Relaxed point defects in SnSeS3Sr3 (R3m)

Each is one defect in a periodic cell, named by the atoms that it adds and removes. Nearby atoms may have rearranged, and its site needn't be the most stable one. Unless it was free, the lattice is the bulk crystal's, which may come from another functional.

One Se vacancy (S24Se7Sn8Sr24), relaxed in r2SCAN:
63
Lattice="-8.6631 5.0016 7.0072 -8.6631 -5.0016 -7.0072 -17.3262 -10.0033 7.0072" pbc="T T T"
Sn -8.663 -5.002 -6.735
S -10.608 -3.879 -5.345
S -6.718 -3.879 -5.345
Se -12.996 -7.503 -5.171
Sr -15.171 -6.248 -3.453
Sr -10.785 -6.227 -3.424
Sr -8.663 -2.551 -3.424
Sn -17.326 -10.003 -3.242
Sn -12.992 -2.502 -3.24
Sn -4.334 -2.502 -3.24
S -19.269 -8.881 -1.853
S -15.383 -8.881 -1.853
S -12.986 -4.749 -1.853
S -14.936 -1.38 -1.851
S -11.043 -1.384 -1.853
S -6.283 -1.384 -1.853
S -2.39 -1.38 -1.851
Se -21.657 -12.504 -1.665
Se -17.326 -5.002 -1.665
Sr -10.806 -3.764 0.025
Sr -6.52 -3.764 0.025
Sr -23.839 -11.242 0.057
Sr -19.479 -11.246 0.054
Sr -17.326 -7.518 0.054
Sr -19.51 -3.743 0.057
Sr -15.142 -3.743 0.057
Sr -12.992 -0.02 0.057
Sr -4.334 -0.02 0.057
Sn -21.657 -7.503 0.26
Sn -12.996 -7.503 0.26
Sn -8.663 0.001 0.26
S -23.606 -6.377 1.64
S -11.046 -6.377 1.64
S -8.663 -2.25 1.64
S -21.658 -9.746 1.652
S -19.715 -6.38 1.652
S -14.937 -6.38 1.652
S -17.326 -2.245 1.662
S -10.606 1.121 1.652
S -6.72 1.121 1.652
Se -25.989 -10.002 1.836
Se -17.326 -10.003 1.84
Se -12.993 -2.501 1.836
Sr -28.164 -8.746 3.554
Sr -23.814 -8.746 3.554
Sr -19.507 -8.744 3.559
Sr -15.146 -8.744 3.559
Sr -21.66 -5.013 3.554
Sr -12.993 -5.013 3.554
Sr -15.204 -1.225 3.583
Sr -10.818 -1.246 3.554
Sr -8.663 2.484 3.559
Sn -17.326 -4.999 3.767
S -25.989 -7.245 5.154
S -17.326 -7.244 5.157
S -19.269 -3.87 5.154
S -15.383 -3.87 5.154
S -13.003 0.252 5.154
Se -21.658 -7.502 5.342
Sr -17.326 -2.475 7.032
Sr -23.837 -6.244 7.061
Sr -19.476 -6.24 7.064
S -21.657 -4.744 8.659
